Relaxed structures: In0.375Ga0.625Sb/In0.1875Ga0.8125Sb on GaSb(110)

Each layer is strained to the substrate's lattice, and an alloy is one quasirandom cell.

A superlattice of the two layers (Ga46In18Sb64), relaxed in r2SCAN:
128
Lattice="8.6394 0 0 0 12.218 0 0 0 35.6714" pbc="T T T"
Sb 2.159 4.487 0.987
In 8.63 0.01 1.145
In 8.607 6.149 1.098
In 4.347 6.151 1.142
Sb 2.249 10.612 1.141
Sb 6.397 10.592 1.086
Ga 4.336 12.198 1.093
Sb 6.477 4.389 1.181
In 2.2 3.027 3.345
Sb 8.636 7.794 3.34
Sb 4.397 1.351 3.373
Ga 6.431 2.993 3.437
Ga 2.198 9.234 3.419
Ga 6.449 9.236 3.37
Sb 8.556 1.483 3.509
Sb 4.333 7.69 3.473
Sb 6.372 4.495 5.636
Sb 2.262 4.676 5.574
Ga 4.369 6.181 5.624
In 8.586 6.177 5.601
Sb 2.16 10.707 5.638
Sb 6.479 10.654 5.613
Ga 4.348 12.171 5.627
Ga 8.61 12.176 5.637
Sb 8.554 1.482 7.768
In 2.195 3.037 7.809
Ga 6.434 3.003 7.843
Sb 4.336 7.685 7.779
Ga 6.451 9.222 7.841
Sb 4.396 1.367 7.872
Sb 8.631 7.783 7.868
Ga 2.195 9.222 7.851
Sb 6.47 4.371 10.125
Sb 2.153 4.547 10.125
In 4.366 6.168 10.125
In 8.578 6.166 10.125
Sb 2.258 10.613 10.125
Sb 6.394 10.569 10.124
Ga 4.354 12.175 10.127
In 8.621 12.207 10.126
Sb 4.398 1.368 12.38
In 2.195 3.036 12.442
Ga 6.435 3.005 12.407
Sb 8.63 7.784 12.382
Ga 2.194 9.224 12.4
Ga 6.451 9.223 12.406
Sb 8.553 1.482 12.484
Sb 4.335 7.687 12.47
Sb 6.37 4.495 14.616
Ga 4.37 6.184 14.625
In 8.582 6.18 14.65
Sb 2.159 10.711 14.613
Sb 6.478 10.651 14.638
Ga 4.35 12.171 14.626
Ga 8.605 12.177 14.615
Sb 2.259 4.681 14.673
Sb 8.554 1.484 16.744
Ga 6.43 2.997 16.818
Sb 4.332 7.689 16.778
Ga 2.197 9.234 16.829
Sb 4.398 1.353 16.879
In 2.199 3.026 16.898
Sb 8.635 7.795 16.912
Ga 6.448 9.237 16.885
In 8.631 0.011 19.109
Sb 6.477 4.393 19.073
In 4.342 6.149 19.11
Sb 2.248 10.61 19.11
In 8.613 6.149 19.154
Sb 6.395 10.595 19.166
Ga 4.332 12.198 19.16
Sb 2.158 4.479 19.262
Sb 4.32 1.508 21.353
Sb 0.002 1.577 21.422
Ga 6.463 3.052 21.363
Sb 4.326 7.687 21.436
Ga 2.173 9.198 21.37
Ga 6.465 9.201 21.418
Ga 2.18 3.049 21.455
Sb 8.631 7.71 21.455
Ga 0.001 0.024 23.536
Ga 4.319 0.026 23.545
Sb 6.467 4.6 23.536
Ga 4.321 6.125 23.544
Sb 2.162 10.736 23.533
Sb 2.173 4.607 23.591
Ga 8.638 6.127 23.565
Sb 6.478 10.747 23.558
Sb 0.002 1.576 25.649
Sb 4.319 1.494 25.745
Ga 2.182 3.041 25.724
Ga 6.458 3.042 25.7
Sb 4.323 7.686 25.651
Sb 8.638 7.716 25.672
Ga 2.178 9.206 25.7
Ga 6.463 9.209 25.709
In -0.001 0.022 27.964
Ga 4.321 0.001 27.964
Sb 2.159 4.421 27.963
Sb 6.481 4.41 27.965
In 4.323 6.132 27.965
In 8.636 6.135 27.964
Sb 2.243 10.608 27.963
Sb 6.397 10.609 27.963
Sb 4.318 1.493 30.183
Ga 2.182 3.041 30.2
Ga 6.458 3.04 30.229
Ga 2.178 9.208 30.226
Ga 6.464 9.211 30.218
Sb 0.002 1.575 30.278
Sb 4.323 7.689 30.277
Sb 8.638 7.717 30.254
Sb 2.174 4.605 32.334
Ga 0.004 0.025 32.392
Ga 4.318 0.026 32.383
Sb 6.467 4.602 32.389
Ga 0.001 6.126 32.359
Ga 4.321 6.126 32.383
Sb 2.162 10.736 32.394
Sb 6.479 10.751 32.367
Sb 0.003 1.579 34.505
Ga 2.18 3.051 34.474
Sb 4.33 7.689 34.489
Sb 8.634 7.71 34.468
Ga 6.47 9.202 34.503
Sb 4.32 1.508 34.573
Ga 6.463 3.051 34.559
Ga 2.175 9.197 34.556
